Relaxed structures from a DFT study of Cu on Ni's site at the 1/2⟨110⟩ edge dislocation in Ni (Fm-3m)

They can include metastable forms and reference structures, such as a clean host or a free molecule. Learned potentials proposed many of the starting structures, and made any amorphous part.

The defect in the perfect supercell (CuNi287, net moment 183.8 μB), relaxed in RPBE with the first 48 atoms held:
288
Lattice="20.1097 0 0 10.0548 18.4719 0 0 0 8.7077" pbc="T T T"
Ni 5.027 6.157 0
Ni 7.541 6.157 0
Ni 10.055 6.157 0
Ni 12.569 6.157 0
Ni 8.798 2.052 0.726
Ni 16.339 8.21 0.726
Ni 18.853 8.21 0.726
Ni 21.367 8.21 0.726
Ni 18.853 14.367 0.726
Ni 7.541 4.105 1.451
Ni 10.055 4.105 1.451
Ni 17.596 10.262 1.451
Ni 20.11 10.262 1.451
Ni 8.798 0 2.177
Ni 6.284 6.157 2.177
Ni 8.798 6.157 2.177
Ni 11.312 6.157 2.177
Ni 18.853 12.315 2.177
Ni 15.082 8.21 2.903
Ni 17.596 8.21 2.903
Ni 20.11 8.21 2.903
Ni 22.623 8.21 2.903
Ni 8.798 4.105 3.628
Ni 18.853 10.262 3.628
Ni 5.027 6.157 4.354
Ni 7.541 6.157 4.354
Ni 10.055 6.157 4.354
Ni 12.569 6.157 4.354
Ni 8.798 2.052 5.08
Ni 16.339 8.21 5.08
Ni 18.853 8.21 5.08
Ni 21.367 8.21 5.08
Ni 18.853 14.367 5.08
Ni 7.541 4.105 5.805
Ni 10.055 4.105 5.805
Ni 17.596 10.262 5.805
Ni 20.11 10.262 5.805
Ni 8.798 0 6.531
Ni 6.284 6.157 6.531
Ni 8.798 6.157 6.531
Ni 11.312 6.157 6.531
Ni 18.853 12.315 6.531
Ni 15.082 8.21 7.257
Ni 17.596 8.21 7.257
Ni 20.11 8.21 7.257
Ni 22.623 8.21 7.257
Ni 8.798 4.105 7.982
Ni 18.853 10.262 7.982
Ni 0.007 0.013 0.004
Ni 2.516 0.001 0.001
Ni 5.029 0.001 0.001
Ni 7.542 0 0
Ni 10.054 0 0
Ni 12.567 0.001 0.001
Ni 15.079 0.001 0.001
Ni 17.588 0.012 0.004
Ni 15.082 6.158 0
Ni 17.596 6.158 0
Ni 20.11 6.158 0
Ni 22.624 6.158 0
Ni 7.541 12.312 0.001
Ni 10.055 12.312 0.002
Ni 12.568 12.315 0.001
Ni 15.082 12.315 0
Ni 17.596 12.315 0
Ni 20.11 12.315 0
Ni 22.623 12.315 0
Ni 25.137 12.315 0.001
Ni 1.259 2.056 0.726
Ni 3.772 2.053 0.726
Ni 6.285 2.053 0.726
Ni 11.311 2.053 0.726
Ni 13.824 2.053 0.726
Ni 16.337 2.056 0.726
Ni 18.853 2.056 0.725
Ni 6.284 8.209 0.726
Ni 8.798 8.209 0.726
Ni 11.312 8.209 0.726
Ni 13.825 8.21 0.726
Ni 23.88 8.21 0.726
Ni 8.797 14.354 0.736
Ni 11.309 14.369 0.725
Ni 13.825 14.367 0.726
Ni 16.339 14.367 0.726
Ni 21.366 14.367 0.726
Ni 23.88 14.367 0.726
Ni 26.396 14.369 0.725
Ni 2.514 4.105 1.451
Ni 5.028 4.105 1.452
Ni 12.568 4.105 1.452
Ni 15.082 4.105 1.451
Ni 17.596 4.107 1.451
Ni 20.11 4.107 1.451
Ni 7.541 10.26 1.452
Ni 10.055 10.26 1.452
Ni 12.569 10.262 1.452
Ni 15.082 10.262 1.451
Ni 22.623 10.262 1.451
Ni 25.137 10.262 1.452
Ni 10.062 16.419 1.463
Ni 12.571 16.42 1.453
Ni 15.084 16.42 1.452
Ni 17.596 16.419 1.451
Ni 20.109 16.419 1.451
Ni 22.621 16.42 1.452
Ni 25.135 16.42 1.453
Ni 27.643 16.419 1.463
Ni 1.259 0.002 2.177
Ni 3.772 0 2.178
Ni 6.285 0 2.177
Ni 11.311 0 2.177
Ni 13.824 0 2.178
Ni 16.336 0.002 2.177
Ni 3.77 6.157 2.177
Ni 13.825 6.157 2.177
Ni 16.339 6.158 2.177
Ni 18.853 6.158 2.177
Ni 21.367 6.158 2.177
Ni 8.798 12.311 2.181
Ni 11.311 12.315 2.178
Ni 13.826 12.314 2.177
Ni 16.34 12.314 2.177
Ni 21.366 12.315 2.177
Ni 23.88 12.314 2.177
Ni 26.394 12.315 2.178
Ni 28.908 18.47 2.173
Ni 2.515 2.053 2.904
Ni 5.028 2.053 2.903
Ni 7.541 2.053 2.903
Ni 10.055 2.053 2.903
Ni 12.568 2.053 2.903
Ni 15.081 2.053 2.904
Ni 17.596 2.053 2.901
Ni 20.11 2.053 2.901
Ni 5.027 8.21 2.903
Ni 7.541 8.209 2.903
Ni 10.055 8.209 2.903
Ni 12.568 8.21 2.903
Ni 10.055 14.366 2.907
Ni 12.57 14.366 2.902
Ni 15.083 14.367 2.903
Ni 17.596 14.367 2.903
Ni 20.11 14.367 2.903
Ni 22.623 14.367 2.902
Ni 25.136 14.367 2.902
Ni 27.651 14.366 2.906
Ni 3.771 4.105 3.628
Ni 6.284 4.105 3.628
Ni 11.312 4.105 3.628
Ni 13.825 4.105 3.628
Ni 16.339 4.105 3.628
Ni 18.853 4.105 3.628
Ni 21.367 4.105 3.628
Ni 6.284 10.262 3.629
Ni 8.798 10.262 3.629
Ni 11.312 10.262 3.629
Ni 13.826 10.262 3.628
Ni 16.339 10.262 3.628
Ni 21.366 10.262 3.628
Ni 23.88 10.262 3.628
Ni 11.316 16.419 3.629
Ni 13.828 16.419 3.629
Ni 16.34 16.419 3.628
Ni 18.853 16.419 3.628
Ni 21.366 16.419 3.628
Ni 23.877 16.419 3.628
Ni 26.39 16.419 3.628
Ni 28.908 16.419 3.629
Ni 0 0.001 4.351
Ni 2.515 0 4.355
Ni 5.028 0 4.354
Ni 7.541 0 4.354
Ni 10.055 0 4.354
Ni 12.568 0 4.354
Ni 15.081 0 4.355
Ni 17.596 0.001 4.351
Ni 15.082 6.157 4.354
Ni 17.596 6.158 4.354
Ni 20.11 6.158 4.354
Ni 22.623 6.157 4.354
Ni 7.541 12.314 4.357
Ni 10.055 12.314 4.357
Ni 12.57 12.314 4.354
Ni 15.083 12.314 4.354
Ni 17.596 12.314 4.354
Ni 20.11 12.315 4.354
Ni 22.623 12.314 4.354
Ni 25.136 12.314 4.353
Ni 1.256 2.052 5.08
Ni 3.771 2.053 5.08
Ni 6.285 2.053 5.08
Ni 11.311 2.053 5.08
Ni 13.825 2.053 5.08
Ni 16.339 2.052 5.08
Ni 18.853 2.056 5.077
Ni 6.284 8.209 5.08
Ni 8.798 8.209 5.08
Ni 11.312 8.209 5.08
Ni 13.825 8.21 5.08
Ni 23.88 8.21 5.08
Ni 8.798 14.368 5.085
Ni 11.314 14.365 5.081
Ni 13.826 14.367 5.08
Ni 16.34 14.367 5.08
Ni 21.366 14.367 5.08
Ni 23.879 14.367 5.079
Ni 26.391 14.365 5.08
Ni 2.514 4.105 5.805
Ni 5.027 4.105 5.805
Ni 12.569 4.105 5.805
Ni 15.082 4.105 5.805
Ni 17.596 4.107 5.805
Ni 20.11 4.107 5.805
Ni 7.541 10.26 5.806
Ni 10.055 10.26 5.806
Ni 12.569 10.262 5.806
Ni 15.083 10.262 5.805
Ni 22.623 10.262 5.805
Ni 25.137 10.262 5.806
Ni 10.063 16.419 5.794
Ni 12.571 16.419 5.804
Ni 15.084 16.419 5.805
Ni 17.597 16.419 5.806
Ni 20.109 16.42 5.805
Ni 22.621 16.419 5.805
Ni 25.135 16.419 5.804
Ni 27.643 16.419 5.794
Ni 3.771 0 6.532
Ni 6.285 0 6.531
Ni 11.311 0 6.531
Ni 13.825 0 6.532
Ni 18.853 0.013 6.522
Ni 3.77 6.157 6.531
Ni 13.826 6.157 6.531
Ni 16.339 6.158 6.531
Ni 18.853 6.158 6.531
Ni 21.367 6.158 6.531
Ni 8.798 12.311 6.532
Ni 11.314 12.311 6.531
Ni 13.827 12.314 6.531
Ni 16.34 12.314 6.531
Ni 21.366 12.314 6.531
Ni 23.879 12.314 6.531
Ni 26.392 12.311 6.531
Ni 11.309 18.47 6.532
Ni 26.396 18.47 6.532
Ni 2.514 2.052 7.257
Ni 5.027 2.052 7.257
Ni 7.541 2.053 7.257
Ni 10.055 2.053 7.257
Ni 12.568 2.053 7.257
Ni 15.082 2.052 7.256
Ni 17.596 2.055 7.256
Ni 20.11 2.055 7.256
Ni 5.027 8.209 7.257
Ni 7.541 8.209 7.257
Ni 10.055 8.209 7.257
Ni 12.569 8.209 7.257
Ni 10.062 14.355 7.254
Ni 12.571 14.366 7.257
Ni 15.084 14.366 7.256
Ni 17.596 14.367 7.257
Ni 20.109 14.367 7.257
Ni 22.622 14.366 7.256
Ni 25.134 14.366 7.256
Ni 27.643 14.354 7.253
Ni 3.771 4.105 7.982
Ni 6.284 4.105 7.982
Ni 11.312 4.105 7.982
Ni 13.825 4.105 7.982
Ni 16.339 4.107 7.982
Ni 18.853 4.106 7.982
Ni 21.367 4.107 7.982
Ni 6.284 10.26 7.983
Ni 8.798 10.261 7.983
Ni 11.312 10.26 7.983
Ni 13.825 10.262 7.983
Ni 16.339 10.262 7.982
Ni 21.367 10.262 7.982
Ni 23.88 10.262 7.982
Ni 11.327 16.419 7.983
Ni 13.83 16.419 7.982
Ni 16.339 16.419 7.982
Ni 18.853 16.419 7.982
Ni 21.367 16.419 7.982
Ni 23.876 16.419 7.982
Ni 26.378 16.419 7.982
Cu 28.907 16.419 7.982
